Relaxed structures: In0.3125Ga0.6875Sb/In0.1875Al0.625Ga0.1875Sb on InAs0.375Sb0.625(001)

Each layer is strained to the substrate's lattice, and an alloy is one quasirandom cell.

Bulk In0.1875Al0.625Ga0.1875Sb, strained in its (001) plane (10 Al, 3 Ga, 3 In and 16 Sb atoms), relaxed in r2SCAN+rVV10:
32
Lattice="8.9972 0 0 0 8.9972 0 0 0 12.1598" pbc="T T T"
Al 4.503 4.503 0.757
In 8.994 4.502 0.761
Al 4.504 8.992 0.766
In 8.994 8.993 0.765
Sb 2.344 4.5 2.329
Sb 6.656 4.504 2.336
Sb 2.33 8.996 2.354
Sb 6.67 8.987 2.362
Al 2.288 2.265 3.825
Al 6.711 2.263 3.828
Al 2.286 6.733 3.821
Ga 6.709 6.729 3.825
Sb 8.987 6.665 5.249
Sb -0.001 2.341 5.256
Sb 4.501 2.249 5.365
Sb 4.504 6.747 5.356
In 8.994 0 6.838
Al 4.499 4.502 6.842
Ga 8.989 4.508 6.831
Al 4.503 8.993 6.844
Sb 2.248 4.502 8.33
Sb 6.743 4.504 8.338
Sb 2.342 -0.001 8.409
Sb 6.658 8.989 8.416
Al 2.289 2.266 9.855
Al 6.711 2.264 9.86
Al 2.286 6.733 9.853
Ga 6.709 6.729 9.853
Sb 8.988 6.749 11.248
Sb 0.001 2.248 11.255
Sb 4.502 2.26 11.42
Sb 4.506 6.736 11.41

A superlattice of the two layers (15 Al, 19 Ga, 14 In and 48 Sb atoms), relaxed in r2SCAN:
96
Lattice="8.9972 0 0 0 8.9972 0 0 0 36.6164" pbc="T T T"
In 0.024 4.516 0.774
Ga 4.473 4.523 0.824
In 0.03 8.978 0.769
In 4.472 8.986 0.823
Sb 6.669 4.581 2.321
Sb 2.324 4.502 2.424
Sb 6.764 8.908 2.402
Sb 2.238 0.004 2.507
Ga 2.264 2.27 3.944
In 6.744 2.266 3.918
Ga 2.261 6.733 3.932
Ga 6.738 6.725 3.887
Sb 4.522 6.747 5.388
Sb 8.975 6.731 5.372
Sb 4.421 2.248 5.495
Sb 0.086 2.26 5.48
Ga 4.503 4.53 6.893
Ga 8.994 4.528 6.891
Ga 4.502 8.963 6.899
Ga 8.994 8.962 6.896
Sb 2.248 4.593 8.317
Sb 2.26 8.896 8.345
Sb 6.736 0.001 8.397
Sb 6.751 4.497 8.369
In 2.26 2.261 9.885
Ga 6.733 2.268 9.875
Ga 2.263 6.727 9.862
Ga 6.737 6.73 9.86
Sb 0.013 6.743 11.292
Sb 4.489 6.662 11.346
Sb 8.898 2.249 11.409
Sb 4.593 2.343 11.46
In 0.005 4.537 13.02
Ga 4.506 4.541 12.969
In 0.006 8.954 13.014
In 4.502 8.963 12.965
Sb 6.638 4.612 14.547
Sb 2.37 4.501 14.582
Sb 6.729 8.881 14.631
Sb 2.28 0.003 14.666
Ga 2.318 2.269 16.103
In 6.7 2.268 16.105
Ga 2.308 6.732 16.096
Ga 6.692 6.726 16.146
Sb 0.012 6.72 17.49
Sb 0.103 2.273 17.561
Sb 4.485 6.754 17.685
Sb 4.414 2.241 17.755
In 0.023 4.519 19.211
Al 4.477 4.515 19.184
In 0.021 8.974 19.164
Al 4.476 8.979 19.224
Sb 6.651 4.505 20.737
Sb 2.351 4.515 20.787
Sb 2.316 8.982 20.807
Sb 6.681 8.987 20.759
Al 2.286 2.264 22.246
Al 6.711 2.263 22.224
Ga 6.707 6.731 22.228
Al 2.285 6.734 22.271
Sb 8.99 2.344 23.658
Sb 8.977 6.663 23.662
Sb 4.507 2.249 23.766
Sb 4.514 6.749 23.772
Al 4.508 0 25.243
In 8.989 0.004 25.235
Al 4.503 4.5 25.242
Ga 8.982 4.506 25.23
Sb 2.245 4.502 26.717
Sb 6.744 4.504 26.732
Sb 2.342 0 26.794
Sb 6.657 8.993 26.808
Al 2.286 2.266 28.233
Al 6.713 2.264 28.24
Al 2.283 6.734 28.233
Ga 6.709 6.732 28.235
Sb -0.001 2.237 29.628
Sb 8.986 6.76 29.627
Sb 4.503 2.268 29.781
Sb 4.504 6.731 29.779
Al 4.506 0 31.262
In 8.988 0 31.318
Al 4.506 4.5 31.285
In 8.989 4.5 31.27
Sb 2.333 4.491 32.83
Sb 2.361 0.009 32.86
Sb 6.664 4.499 32.856
Sb 6.634 8.992 32.887
Al 2.298 2.267 34.333
Al 2.292 6.732 34.291
Ga 6.689 6.728 34.338
Al 6.697 2.265 34.353
Sb 0.006 2.25 35.73
Sb 0.008 6.746 35.69
Sb 4.49 2.345 35.893
Sb 4.473 6.663 35.853
